Relaxed point defects in Sn2WO5 (P21/c)

Each is one defect in a periodic cell, named by the atoms that it adds and removes. Nearby atoms may have rearranged, and its site needn't be the most stable one. Unless it was free, the lattice is the bulk crystal's, which may come from another functional.

One interstitial Cl atom (ClO80Sn32W16, charge +1), loosely relaxed in r2SCAN+rVV10:
129
Lattice="4.3439 0 -9.6803 0 13.6506 0 11.5424 0 9.6133" pbc="T T T"
Sn 4.291 2.219 -8.507
O 6.123 5.344 -8.173
O 6.401 10.202 -7.536
Sn 6.594 12.36 -7.358
O 4.421 3.42 -6.767
O 5.947 7.736 -6.755
Sn 4.586 5.617 -6.706
O 3.831 0.938 -6.067
W 6.146 9.243 -5.863
O 6.363 5.273 -5.557
O 4.356 9.822 -5.644
O 7.992 9.342 -5.449
Sn 8.127 1.993 -5.247
W 4.063 2.402 -5.159
O 6.399 11.256 -4.96
O 2.296 3.029 -4.926
O 5.918 2.496 -4.666
O 10.024 10.69 -4.706
W 8.271 11.372 -4.486
Sn 4.141 11.658 -4.457
O 4.351 4.443 -4.191
O 6.007 8.474 -4.081
O 7.966 3.817 -4.003
W 6.213 4.496 -3.791
Sn 10.038 4.731 -3.816
Sn 2.124 4.866 -3.766
O 8.513 12.857 -3.62
O 11.844 1.489 -3.429
O 3.932 1.612 -3.376
O 6.492 5.989 -2.892
Sn 7.768 8.169 -2.898
O 12.206 10.292 -2.765
O 7.913 10.421 -2.831
Sn 12.341 8.121 -2.703
O 4.225 10.392 -2.721
Sn 4.433 8.253 -2.647
Sn 5.687 1.419 -2.208
O 5.884 3.55 -2.107
Sn 2.336 1.477 -1.973
O 10.19 3.519 -2.046
O 2.251 3.695 -1.988
Sn 10.309 1.314 -1.944
O 3.645 12.831 -1.915
O 11.778 12.754 -1.932
O 6.196 8.436 -1.479
O 9.619 5.964 -1.24
O 1.716 6.13 -1.152
W 11.971 11.232 -1.078
Sn 8.006 11.662 -1.101
W 3.904 11.343 -1.029
O 2.09 10.646 -0.912
O 12.116 1.581 -0.807
O 4.112 1.667 -0.782
O 10.184 10.732 -0.829
O 13.906 11.077 -0.802
O 5.753 11.27 -0.637
Sn 13.89 4.815 -0.481
W 9.833 4.469 -0.388
Sn 6.025 4.83 -0.373
W 1.906 4.619 -0.312
O 8.075 3.824 -0.16
O 12.184 9.23 -0.206
O 4.192 9.32 -0.18
Cl 0.289 13.097 -0.159
O 0.13 4.019 -0.091
O 15.813 9.593 0.008
O 11.676 4.338 0.126
O 7.816 9.837 0.108
O 3.766 4.456 0.194
Sn 9.86 8.848 0.324
W 14.007 9.015 0.268
W 6.049 9.188 0.331
Sn 2.041 8.81 0.449
O 10.113 2.393 0.55
O 2.145 2.551 0.555
O 11.947 11.948 0.741
O 5.774 2.984 0.818
O 13.716 3.011 0.789
O 3.724 12.048 0.751
Sn 7.876 1.993 1.016
W 11.974 2.319 0.973
W 3.995 2.406 1.011
O 14.185 7.525 1.138
O 6.263 7.694 1.182
O 9.682 5.208 1.429
O 12.261 0.807 1.849
O 4.189 0.875 1.873
O 13.755 10.013 1.904
Sn 5.553 12.374 1.878
O 5.687 10.13 1.979
Sn 13.632 12.325 2.007
O 10.064 10.114 2.067
Sn 10.278 12.247 2.077
Sn 11.441 5.377 2.602
Sn 3.569 5.455 2.641
O 11.63 3.236 2.678
O 3.676 3.311 2.711
O 8 3.181 2.787
Sn 8.098 5.403 2.841
O 9.414 7.687 2.776
O 4.082 12.126 3.396
O 11.971 12.147 3.434
O 7.422 0.732 3.584
Sn 13.881 8.819 3.673
Sn 5.805 8.863 3.724
W 9.646 9.145 3.734
O 7.915 9.791 3.92
O 9.862 5.183 4.032
O 11.558 9.271 4.179
Sn 11.8 2.015 4.443
W 7.632 2.229 4.444
O 9.945 11.123 4.619
O 5.871 2.871 4.658
O 13.596 10.648 4.847
O 9.507 2.376 4.938
W 11.798 11.13 5.052
Sn 7.706 11.626 5.196
O 7.877 4.255 5.36
O 9.525 8.311 5.458
O 11.522 3.861 5.597
W 9.716 4.371 5.805
O 11.887 12.318 6.411
Sn 11.289 7.797 6.633
O 9.796 5.893 6.709
O 11.5 9.932 6.68
Sn 9.298 1.296 7.374
O 9.476 3.443 7.497
O 9.782 8.242 8.131
Sn 11.609 11.109 8.272

One interstitial Cl atom (ClO80Sn32W16, charge +3), loosely relaxed in r2SCAN+rVV10:
129
Lattice="4.3439 0 -9.6803 0 13.6506 0 11.5424 0 9.6133" pbc="T T T"
Sn 4.359 2.433 -8.372
O 6.396 10.256 -7.531
Sn 6.6 12.406 -7.356
O 4.415 3.689 -6.815
O 6.054 7.787 -6.813
Sn 4.609 5.824 -6.715
O 4.07 1.291 -6.602
O 8.419 12.147 -6.269
W 6.154 9.279 -5.865
O 6.392 5.321 -5.564
O 4.34 9.819 -5.649
O 7.985 9.371 -5.412
Sn 8.225 1.981 -5.304
W 4.134 2.502 -5.198
O 2.342 2.983 -4.971
O 6.378 11.268 -4.963
O 5.982 2.495 -4.75
O 10.003 10.713 -4.677
W 8.255 11.398 -4.471
Sn 4.118 11.667 -4.483
O 4.372 4.32 -4.301
O 5.973 8.461 -4.103
O 8.02 3.833 -4.043
W 6.292 4.472 -3.849
Sn 2.066 4.826 -3.782
Sn 10.128 4.76 -3.812
O 3.951 1.473 -3.59
O 8.489 12.886 -3.606
O 6.504 5.92 -2.869
Sn 7.724 8.214 -2.882
O 7.87 10.446 -2.82
Sn 4.363 8.309 -2.692
O 12.205 10.349 -2.713
O 4.167 10.447 -2.718
Sn 12.337 8.192 -2.633
Sn 5.647 1.36 -2.23
O 5.879 3.488 -2.188
Sn 2.289 1.379 -2.136
Sn 10.339 1.28 -1.993
O 10.262 3.517 -2.049
O 2.211 3.624 -2.019
O 11.678 12.789 -1.899
O 3.671 12.908 -1.922
O 14.152 8.302 -1.497
O 6.108 8.458 -1.502
O 9.749 5.961 -1.214
O 1.697 6.073 -1.223
Sn 7.973 11.66 -1.071
W 11.914 11.279 -1.029
W 3.886 11.41 -1.022
O 3.986 1.695 -0.862
O 2.011 10.856 -0.865
O 12.155 1.548 -0.827
O 10.146 10.74 -0.797
O 13.886 11.219 -0.748
O 5.73 11.293 -0.641
Sn 6.079 4.763 -0.452
Sn 13.911 4.754 -0.528
W 9.923 4.452 -0.392
W 1.897 4.583 -0.364
O 8.144 3.831 -0.177
O 0.119 3.902 -0.161
O 12.192 9.292 -0.189
O 4.113 9.397 -0.19
Cl 0.122 13.51 -0.031
O 11.794 4.245 0.113
O 3.708 4.346 0.128
O 7.761 9.799 0.106
O 15.778 9.8 0.095
W 14.015 9.091 0.293
W 5.979 9.183 0.313
Sn 1.98 8.914 0.438
Sn 9.839 8.867 0.381
O 10.174 2.349 0.592
O 1.979 2.413 0.67
O 5.747 2.886 0.741
O 13.916 2.758 0.76
O 11.897 11.958 0.791
O 3.739 12.093 0.76
Sn 7.935 1.969 1.01
W 12.012 2.234 0.953
W 3.982 2.361 0.958
O 6.147 7.672 1.135
O 14.255 7.61 1.163
O 9.801 5.183 1.424
O 1.755 5.35 1.442
O 4.2 0.849 1.827
O 12.215 0.744 1.861
Sn 5.575 12.34 1.901
O 13.679 10.045 1.956
O 5.648 10.119 1.978
O 10.038 10.134 2.125
Sn 13.599 12.271 2.058
Sn 10.243 12.263 2.162
O 11.774 3.214 2.642
O 3.676 3.286 2.642
Sn 3.571 5.45 2.578
Sn 11.552 5.351 2.601
O 8.041 3.197 2.75
Sn 8.189 5.437 2.806
O 9.418 7.705 2.83
O 7.441 0.759 3.536
O 11.948 12.167 3.51
Sn 13.842 8.835 3.711
Sn 5.786 8.879 3.741
W 9.622 9.166 3.793
O 9.945 5.181 4.023
O 7.892 9.804 3.972
O 11.536 9.317 4.265
Sn 11.796 1.985 4.412
W 7.668 2.247 4.402
O 5.913 2.916 4.616
O 9.924 11.151 4.679
O 9.543 2.382 4.897
O 13.566 10.674 4.909
W 11.773 11.159 5.135
Sn 7.683 11.655 5.234
O 7.931 4.281 5.335
O 9.516 8.335 5.518
O 11.574 3.832 5.584
W 9.764 4.38 5.785
O 7.514 1.492 6.204
O 11.846 12.39 6.503
O 9.878 5.868 6.737
Sn 11.309 7.877 6.665
O 11.471 10.012 6.775
Sn 9.318 1.269 7.317
O 9.502 3.411 7.459
Sn 11.543 11.293 8.327

One interstitial Cl atom (ClO80Sn32W16, atomic moments summing to 0.9 μB), loosely relaxed in r2SCAN+rVV10:
129
Lattice="4.3439 0 -9.6803 0 13.6506 0 11.5424 0 9.6133" pbc="T T T"
Sn 4.324 2.263 -8.473
O 6.145 5.355 -8.161
O 6.39 10.212 -7.538
Sn 6.592 12.373 -7.341
O 5.935 7.752 -6.76
O 4.445 3.478 -6.721
Sn 4.61 5.672 -6.706
O 3.905 0.973 -6.083
W 6.129 9.263 -5.862
O 4.344 9.831 -5.642
O 6.373 5.309 -5.535
O 7.976 9.351 -5.44
Sn 8.168 2.022 -5.234
W 4.11 2.42 -5.141
O 6.393 11.266 -4.98
O 2.332 3.016 -4.897
O 5.966 2.527 -4.653
O 10.011 10.674 -4.682
W 8.264 11.37 -4.486
Sn 4.089 11.657 -4.467
O 4.371 4.449 -4.141
O 5.985 8.473 -4.084
O 8.001 3.858 -4.001
W 6.237 4.514 -3.776
Sn 10.076 4.766 -3.818
Sn 2.146 4.865 -3.763
O 8.513 12.852 -3.614
O 3.986 1.604 -3.366
O 6.506 6.001 -2.863
Sn 7.74 8.188 -2.892
O 12.234 10.325 -2.787
O 7.861 10.429 -2.833
Sn 12.337 8.177 -2.731
Sn 4.401 8.278 -2.66
O 4.206 10.413 -2.71
Sn 5.725 1.426 -2.182
O 10.223 3.54 -2.058
O 5.93 3.556 -2.091
Sn 10.331 1.31 -1.966
Sn 2.368 1.454 -1.979
O 2.29 3.711 -1.978
O 11.705 12.767 -1.956
O 3.625 12.847 -1.89
O 6.157 8.43 -1.482
O 9.629 5.979 -1.259
O 1.774 6.153 -1.146
W 11.902 11.247 -1.091
Sn 7.984 11.655 -1.097
W 3.879 11.35 -1.006
O 10.121 10.683 -0.898
O 12.131 1.595 -0.828
O 4.139 1.678 -0.769
O 2.097 10.671 -0.849
O 13.787 11.107 -0.68
O 5.742 11.26 -0.611
Sn 13.924 4.832 -0.503
W 9.856 4.485 -0.405
Sn 6.059 4.843 -0.363
W 1.944 4.635 -0.315
O 12.129 9.209 -0.259
O 8.101 3.835 -0.169
O 4.17 9.324 -0.169
O 0.161 4.055 -0.096
O 15.759 9.623 0.028
Cl 0.328 13.273 -0.02
O 11.7 4.372 0.112
O 7.785 9.818 0.085
O 3.798 4.476 0.212
Sn 9.824 8.83 0.286
W 13.96 9.033 0.254
W 6.021 9.184 0.33
Sn 1.988 8.836 0.449
O 10.134 2.418 0.54
O 2.174 2.57 0.558
O 11.81 11.975 0.705
O 5.801 3 0.834
O 13.743 3.027 0.753
O 3.738 12.07 0.774
W 11.997 2.341 0.95
Sn 7.908 2.005 1.02
W 4.02 2.42 1.02
O 14.136 7.524 1.094
O 6.235 7.687 1.179
O 9.708 5.232 1.411
O 12.274 0.838 1.828
O 4.216 0.898 1.891
O 13.665 9.989 1.903
Sn 13.55 12.275 1.934
Sn 5.568 12.359 1.887
O 5.684 10.125 1.989
O 9.962 10.11 2.011
Sn 10.193 12.237 2.102
Sn 11.481 5.399 2.568
O 3.689 3.328 2.724
O 11.675 3.263 2.659
Sn 3.587 5.47 2.657
O 8.046 3.21 2.777
Sn 8.144 5.448 2.837
O 9.399 7.655 2.763
O 11.926 12.101 3.321
O 4.094 12.131 3.405
O 7.427 0.777 3.563
Sn 13.797 8.808 3.678
Sn 5.821 8.865 3.737
W 9.668 9.13 3.694
O 7.904 9.774 3.93
O 9.911 5.191 4.017
O 11.543 9.213 4.027
Sn 11.837 2.01 4.411
W 7.662 2.264 4.43
O 5.905 2.925 4.641
O 9.937 11.108 4.575
O 13.583 10.65 4.812
O 9.533 2.386 4.932
W 11.793 11.191 5.05
Sn 7.726 11.609 5.156
O 7.927 4.286 5.358
O 9.542 8.319 5.445
O 11.564 3.839 5.589
W 9.775 4.386 5.788
O 7.516 1.509 6.234
O 11.941 12.546 6.171
Sn 11.29 7.871 6.624
O 11.484 10.048 6.601
O 9.928 5.906 6.692
Sn 9.319 1.311 7.355
O 9.502 3.462 7.48
O 9.778 8.298 8.099
Sn 11.559 11.226 8.309

One interstitial Cl atom (ClO80Sn32W16, charge +2, atomic moments summing to 0.8 μB), loosely relaxed in r2SCAN+rVV10:
129
Lattice="4.3439 0 -9.6803 0 13.6506 0 11.5424 0 9.6133" pbc="T T T"
Sn 4.324 2.34 -8.436
O 6.114 5.337 -8.196
O 6.41 10.22 -7.534
Sn 6.612 12.374 -7.356
O 4.425 3.535 -6.797
O 5.977 7.759 -6.789
Sn 4.589 5.705 -6.714
O 3.928 1.099 -6.325
O 8.432 12.123 -6.273
W 6.148 9.256 -5.866
O 4.351 9.832 -5.651
O 6.367 5.298 -5.554
O 7.987 9.338 -5.432
Sn 8.168 1.988 -5.259
W 4.088 2.433 -5.168
O 6.397 11.254 -4.959
O 2.305 3 -4.946
O 5.938 2.484 -4.702
O 10.017 10.677 -4.693
W 8.271 11.368 -4.476
Sn 4.139 11.666 -4.471
O 4.349 4.374 -4.247
O 5.981 8.459 -4.096
O 7.975 3.827 -4.023
W 6.228 4.475 -3.812
Sn 10.07 4.742 -3.809
Sn 2.081 4.833 -3.776
O 8.517 12.849 -3.604
O 3.923 1.526 -3.473
O 6.462 5.948 -2.87
Sn 7.739 8.175 -2.898
O 7.898 10.413 -2.825
Sn 12.351 8.135 -2.657
Sn 4.392 8.284 -2.667
O 12.202 10.299 -2.742
O 4.205 10.423 -2.721
Sn 5.656 1.379 -2.212
O 5.875 3.509 -2.139
Sn 10.31 1.287 -1.967
Sn 2.302 1.422 -2.039
O 10.204 3.509 -2.045
O 2.214 3.654 -2.001
O 11.729 12.756 -1.918
O 3.668 12.872 -1.905
O 6.152 8.438 -1.493
O 9.687 5.962 -1.223
O 1.709 6.102 -1.174
W 11.949 11.241 -1.058
Sn 8.001 11.646 -1.086
W 3.903 11.372 -1.024
O 2.061 10.747 -0.886
O 12.124 1.555 -0.818
O 4.044 1.684 -0.821
O 10.17 10.72 -0.808
O 13.895 11.124 -0.784
O 5.751 11.271 -0.636
Sn 13.892 4.77 -0.493
W 9.873 4.458 -0.387
Sn 6.045 4.793 -0.408
W 1.904 4.598 -0.332
O 8.1 3.832 -0.158
O 12.194 9.24 -0.201
O 4.157 9.352 -0.189
O 0.115 3.968 -0.115
Cl 0.199 13.266 -0.096
O 11.728 4.275 0.112
O 15.801 9.704 0.064
O 7.794 9.802 0.108
O 3.733 4.392 0.151
W 14.021 9.045 0.278
W 6.02 9.175 0.319
Sn 9.863 8.845 0.361
Sn 2.013 8.855 0.443
O 10.133 2.364 0.578
O 2.063 2.489 0.612
O 5.754 2.932 0.788
O 13.804 2.886 0.78
O 11.929 11.938 0.762
O 3.743 12.059 0.761
Sn 7.895 1.981 1.02
W 11.98 2.262 0.963
W 3.982 2.377 0.993
O 14.24 7.567 1.159
O 6.208 7.672 1.157
O 9.743 5.19 1.43
O 4.186 0.851 1.848
O 12.217 0.758 1.852
O 13.71 10.023 1.931
Sn 5.576 12.34 1.894
O 5.672 10.111 1.979
Sn 13.614 12.268 2.047
O 10.063 10.115 2.104
Sn 10.267 12.25 2.103
Sn 3.561 5.447 2.636
Sn 11.494 5.351 2.616
O 11.695 3.214 2.662
O 3.669 3.289 2.684
O 8.015 3.191 2.773
Sn 8.147 5.424 2.827
O 9.43 7.685 2.811
O 11.948 12.144 3.471
O 7.412 0.751 3.556
Sn 13.867 8.827 3.694
Sn 5.8 8.853 3.728
W 9.644 9.147 3.77
O 7.91 9.783 3.944
O 9.901 5.173 4.032
O 11.557 9.283 4.234
Sn 11.798 1.991 4.428
W 7.638 2.239 4.423
O 5.882 2.902 4.64
O 9.936 11.12 4.668
O 9.508 2.369 4.926
O 13.586 10.667 4.873
W 11.789 11.142 5.101
Sn 7.698 11.623 5.213
O 7.899 4.271 5.353
O 9.529 8.314 5.496
O 11.54 3.831 5.594
W 9.735 4.368 5.802
O 7.486 1.488 6.229
O 11.876 12.355 6.455
Sn 11.316 7.834 6.646
O 9.849 5.873 6.729
O 11.5 9.969 6.738
Sn 9.292 1.276 7.334
O 9.477 3.423 7.483
O 9.813 8.259 8.164
Sn 11.587 11.206 8.304

One interstitial Cl atom (ClO80Sn32W16, charge +3), loosely relaxed in HSE06:
129
Lattice="4.3439 0 -9.6803 0 13.6506 0 11.5424 0 9.6133" pbc="T T T"
Sn 4.36 2.532 -8.335
O 6.377 10.244 -7.521
Sn 6.575 12.392 -7.376
O 4.361 3.761 -6.779
O 6.047 7.792 -6.776
Sn 4.612 5.871 -6.686
O 4.118 1.36 -6.626
O 8.391 12.149 -6.283
W 6.145 9.29 -5.857
O 6.392 5.32 -5.559
O 4.337 9.813 -5.642
O 7.972 9.383 -5.41
Sn 8.236 1.987 -5.322
W 4.151 2.531 -5.18
O 6.367 11.27 -4.967
O 2.361 2.978 -4.931
O 5.992 2.517 -4.777
O 9.981 10.743 -4.702
W 8.234 11.413 -4.486
Sn 4.112 11.655 -4.473
O 4.388 4.31 -4.285
O 5.972 8.485 -4.098
O 8.028 3.835 -4.049
W 6.31 4.467 -3.854
Sn 10.152 4.741 -3.805
Sn 2.05 4.827 -3.778
O 3.976 1.466 -3.609
O 8.438 12.904 -3.638
O 6.504 5.909 -2.881
Sn 7.713 8.243 -2.887
O 7.879 10.464 -2.835
Sn 4.361 8.305 -2.697
O 12.165 10.333 -2.699
O 4.139 10.43 -2.715
Sn 12.342 8.191 -2.626
Sn 2.269 1.41 -2.166
Sn 5.618 1.355 -2.192
O 5.901 3.473 -2.206
Sn 10.374 1.285 -1.982
O 10.266 3.52 -2.028
O 2.164 3.649 -2.005
O 11.7 12.776 -1.871
O 3.69 12.886 -1.915
O 14.151 8.277 -1.5
O 6.1 8.469 -1.511
O 9.772 5.961 -1.181
O 1.753 6.121 -1.206
Sn 7.951 11.658 -1.074
W 11.929 11.267 -1.019
W 3.871 11.391 -1.027
O 3.931 1.717 -0.878
O 2.014 10.825 -0.871
O 12.177 1.57 -0.824
O 10.161 10.758 -0.758
O 13.886 11.176 -0.777
O 5.713 11.282 -0.652
Sn 13.9 4.773 -0.553
Sn 6.09 4.736 -0.465
W 9.939 4.451 -0.378
W 1.895 4.63 -0.358
O 8.167 3.832 -0.155
O 12.198 9.283 -0.188
O 4.114 9.382 -0.195
O 0.12 3.982 -0.141
Cl 0.169 13.388 -0.069
O 11.803 4.245 0.117
O 3.688 4.349 0.131
O 15.769 9.748 0.07
O 7.742 9.796 0.092
W 14.012 9.062 0.281
W 5.971 9.178 0.303
Sn 1.982 8.911 0.441
Sn 9.832 8.891 0.4
O 10.199 2.348 0.603
O 1.941 2.434 0.688
O 13.941 2.748 0.748
O 5.719 2.858 0.704
O 11.934 11.938 0.804
O 3.722 12.061 0.754
W 3.957 2.368 0.946
Sn 7.965 1.965 1.02
W 12.033 2.243 0.953
O 14.204 7.58 1.143
O 6.133 7.666 1.107
O 9.822 5.168 1.433
O 1.744 5.378 1.445
O 4.168 0.859 1.793
O 12.198 0.759 1.854
O 13.716 10.029 1.942
Sn 5.54 12.323 1.892
O 5.646 10.108 1.961
O 10.024 10.144 2.149
Sn 13.609 12.244 2.077
Sn 10.265 12.264 2.137
O 11.822 3.227 2.631
O 3.687 3.295 2.621
Sn 3.553 5.449 2.574
Sn 11.56 5.355 2.611
O 8.036 3.179 2.766
Sn 8.208 5.411 2.807
O 9.428 7.714 2.854
O 11.928 12.174 3.524
O 7.479 0.743 3.569
Sn 13.846 8.84 3.706
Sn 5.766 8.899 3.74
W 9.608 9.174 3.806
O 9.949 5.156 4.015
O 7.884 9.801 3.979
O 11.52 9.325 4.273
Sn 11.799 1.993 4.396
W 7.685 2.233 4.417
O 5.932 2.892 4.637
O 9.915 11.138 4.697
O 9.552 2.378 4.9
O 13.548 10.679 4.877
W 11.758 11.143 5.123
O 7.944 4.271 5.332
Sn 7.67 11.647 5.253
O 9.51 8.346 5.524
O 11.578 3.836 5.569
W 9.775 4.371 5.775
O 7.542 1.49 6.218
O 11.812 12.35 6.503
O 9.89 5.861 6.7
Sn 11.307 7.88 6.652
O 11.505 9.989 6.771
Sn 9.345 1.278 7.331
O 9.524 3.42 7.444
Sn 11.552 11.27 8.32

One interstitial Cl atom (ClO80Sn32W16, charge +2, atomic moments summing to 0.8 μB), loosely relaxed in HSE06:
129
Lattice="4.3439 0 -9.6803 0 13.6506 0 11.5424 0 9.6133" pbc="T T T"
Sn 4.325 2.382 -8.442
O 6.111 5.348 -8.199
O 6.384 10.22 -7.518
Sn 6.598 12.371 -7.362
O 4.405 3.528 -6.79
O 5.972 7.766 -6.757
Sn 4.595 5.699 -6.705
O 3.952 1.101 -6.301
O 8.415 12.125 -6.281
W 6.138 9.264 -5.857
O 6.365 5.281 -5.565
O 4.347 9.826 -5.639
O 7.974 9.351 -5.432
Sn 8.172 1.996 -5.278
W 4.097 2.425 -5.157
O 6.389 11.257 -4.962
O 2.323 2.99 -4.922
O 5.941 2.486 -4.71
O 10 10.697 -4.71
W 8.255 11.376 -4.487
Sn 4.134 11.655 -4.46
O 4.36 4.36 -4.249
O 5.978 8.483 -4.089
O 7.977 3.826 -4.038
W 6.235 4.466 -3.825
Sn 10.081 4.727 -3.806
Sn 2.094 4.833 -3.774
O 8.482 12.858 -3.633
O 3.937 1.52 -3.47
O 6.455 5.938 -2.9
Sn 7.726 8.197 -2.899
O 7.904 10.428 -2.838
Sn 12.361 8.148 -2.658
Sn 4.389 8.285 -2.671
O 12.182 10.298 -2.725
O 4.179 10.415 -2.711
Sn 5.651 1.382 -2.195
O 5.896 3.502 -2.158
Sn 10.329 1.307 -1.964
Sn 2.304 1.436 -2.042
O 10.197 3.519 -2.028
O 2.2 3.666 -1.989
O 11.742 12.748 -1.894
O 3.689 12.852 -1.889
O 6.141 8.445 -1.498
O 9.7 5.963 -1.196
O 1.74 6.114 -1.159
W 11.952 11.237 -1.05
Sn 7.985 11.641 -1.09
W 3.893 11.357 -1.018
O 2.057 10.738 -0.884
O 12.13 1.578 -0.817
O 4.032 1.699 -0.825
O 10.178 10.734 -0.791
O 13.897 11.109 -0.791
O 5.738 11.259 -0.638
Sn 13.885 4.771 -0.51
W 9.878 4.462 -0.374
Sn 6.048 4.777 -0.421
W 1.911 4.613 -0.329
O 12.199 9.245 -0.197
O 4.155 9.345 -0.188
O 8.116 3.837 -0.141
O 0.125 3.997 -0.101
Cl 0.189 13.223 -0.098
O 15.792 9.676 0.038
O 11.729 4.285 0.116
O 7.779 9.795 0.093
O 3.731 4.396 0.151
W 14.016 9.034 0.267
W 6.012 9.171 0.31
Sn 9.857 8.864 0.373
Sn 2.014 8.864 0.457
O 10.143 2.375 0.581
O 2.06 2.51 0.614
O 5.749 2.922 0.769
O 13.809 2.89 0.765
O 11.943 11.93 0.769
O 3.734 12.034 0.763
Sn 7.906 1.985 1.026
W 11.985 2.277 0.959
W 3.981 2.385 0.984
O 14.202 7.554 1.131
O 6.188 7.67 1.131
O 9.752 5.186 1.438
O 12.205 0.781 1.836
O 4.176 0.865 1.823
O 13.736 10.013 1.917
Sn 5.556 12.322 1.889
O 5.679 10.102 1.964
Sn 13.613 12.253 2.044
O 10.046 10.123 2.122
Sn 10.277 12.246 2.095
Sn 3.554 5.446 2.627
Sn 11.496 5.354 2.618
O 11.72 3.224 2.65
O 3.687 3.3 2.665
O 8.007 3.178 2.788
Sn 8.157 5.403 2.833
O 9.445 7.695 2.836
O 11.941 12.153 3.48
O 7.449 0.741 3.587
Sn 13.866 8.83 3.689
Sn 5.784 8.87 3.726
W 9.636 9.155 3.78
O 9.905 5.152 4.028
O 7.908 9.781 3.956
O 11.545 9.298 4.238
Sn 11.801 2.006 4.419
W 7.652 2.231 4.437
O 5.899 2.879 4.661
O 9.936 11.12 4.672
O 9.515 2.365 4.931
O 13.568 10.67 4.852
W 11.78 11.137 5.091
Sn 7.688 11.614 5.229
O 7.911 4.257 5.355
O 9.533 8.326 5.5
O 11.542 3.835 5.584
W 9.745 4.359 5.794
O 7.506 1.485 6.239
O 11.845 12.321 6.455
Sn 11.31 7.836 6.641
O 9.857 5.864 6.698
O 11.523 9.964 6.736
Sn 9.302 1.282 7.348
O 9.499 3.423 7.47
O 9.813 8.255 8.16
Sn 11.588 11.185 8.303

One interstitial Cl atom (ClO80Sn32W16, charge +1), loosely relaxed in HSE06:
129
Lattice="4.3439 0 -9.6803 0 13.6506 0 11.5424 0 9.6133" pbc="T T T"
Sn 4.295 2.214 -8.522
O 6.128 5.347 -8.168
O 6.376 10.201 -7.521
Sn 6.581 12.356 -7.364
O 4.403 3.403 -6.766
Sn 4.591 5.594 -6.706
O 5.945 7.746 -6.731
O 8.408 12.125 -6.291
O 3.86 0.927 -6.041
W 6.138 9.249 -5.857
O 6.361 5.253 -5.567
O 4.353 9.818 -5.634
O 7.98 9.352 -5.449
Sn 8.131 2.003 -5.264
W 4.073 2.395 -5.155
O 6.391 11.256 -4.962
O 2.312 3.016 -4.904
O 5.92 2.496 -4.675
O 10.005 10.706 -4.723
W 8.255 11.376 -4.496
Sn 4.137 11.646 -4.447
O 4.358 4.428 -4.19
O 6.001 8.49 -4.077
O 7.966 3.82 -4.022
W 6.217 4.486 -3.802
Sn 10.045 4.718 -3.814
Sn 2.137 4.86 -3.763
O 8.481 12.86 -3.645
O 11.853 1.486 -3.423
O 3.942 1.62 -3.371
O 6.484 5.976 -2.916
Sn 7.753 8.184 -2.899
O 7.918 10.431 -2.843
Sn 12.357 8.13 -2.7
Sn 4.429 8.259 -2.651
O 12.186 10.287 -2.748
O 4.202 10.386 -2.711
Sn 5.685 1.428 -2.202
O 5.907 3.55 -2.124
Sn 2.345 1.492 -1.968
O 10.179 3.532 -2.032
O 2.242 3.704 -1.977
Sn 10.32 1.337 -1.941
O 11.791 12.745 -1.909
O 3.666 12.815 -1.898
O 6.183 8.441 -1.485
O 9.64 5.973 -1.215
O 1.739 6.133 -1.129
W 11.973 11.229 -1.073
Sn 7.99 11.656 -1.106
W 3.893 11.329 -1.024
O 2.086 10.636 -0.908
O 12.116 1.607 -0.81
O 4.114 1.686 -0.788
O 10.192 10.747 -0.812
O 13.908 11.064 -0.81
O 5.74 11.256 -0.639
Sn 13.895 4.806 -0.49
W 9.84 4.479 -0.378
Sn 6.026 4.824 -0.384
W 1.913 4.623 -0.304
O 12.191 9.235 -0.204
O 4.187 9.315 -0.179
O 8.089 3.837 -0.143
O 0.144 4.029 -0.074
Cl 0.248 13.086 -0.149
O 15.804 9.583 -0.009
O 11.676 4.348 0.126
O 7.799 9.828 0.094
O 3.765 4.464 0.191
Sn 9.859 8.87 0.338
W 14.005 9.009 0.256
W 6.039 9.183 0.321
Sn 2.039 8.813 0.463
O 10.121 2.409 0.553
O 2.157 2.567 0.556
O 11.963 11.937 0.746
O 5.772 2.985 0.801
O 13.713 3.016 0.777
O 3.713 12.019 0.753
Sn 7.885 2.002 1.02
W 11.976 2.334 0.968
W 4 2.416 1
O 14.161 7.521 1.112
O 6.239 7.691 1.155
O 9.688 5.206 1.436
O 12.253 0.826 1.828
O 4.18 0.889 1.845
O 13.778 10.005 1.888
Sn 5.533 12.358 1.872
O 5.691 10.121 1.963
Sn 13.627 12.306 2.009
O 10.049 10.125 2.086
Sn 10.292 12.245 2.065
Sn 11.439 5.373 2.608
Sn 3.568 5.453 2.641
O 11.648 3.243 2.667
O 3.699 3.319 2.695
O 7.992 3.17 2.8
Sn 8.108 5.386 2.846
O 9.429 7.702 2.799
O 11.964 12.155 3.444
O 7.452 0.727 3.607
Sn 13.882 8.823 3.664
Sn 5.789 8.878 3.718
W 9.64 9.156 3.746
O 7.914 9.791 3.933
O 9.863 5.163 4.029
O 11.549 9.288 4.186
Sn 11.802 2.034 4.434
W 7.642 2.223 4.454
O 9.946 11.124 4.627
O 5.887 2.856 4.677
O 13.579 10.649 4.825
O 9.508 2.372 4.942
W 11.792 11.13 5.047
Sn 7.694 11.616 5.212
O 7.888 4.243 5.361
O 9.534 8.323 5.465
O 11.52 3.863 5.589
W 9.724 4.362 5.797
O 11.863 12.295 6.408
Sn 11.289 7.795 6.626
O 9.807 5.884 6.682
O 11.521 9.933 6.683
Sn 9.297 1.304 7.384
O 9.495 3.444 7.483
O 9.79 8.24 8.129
Sn 11.61 11.097 8.272
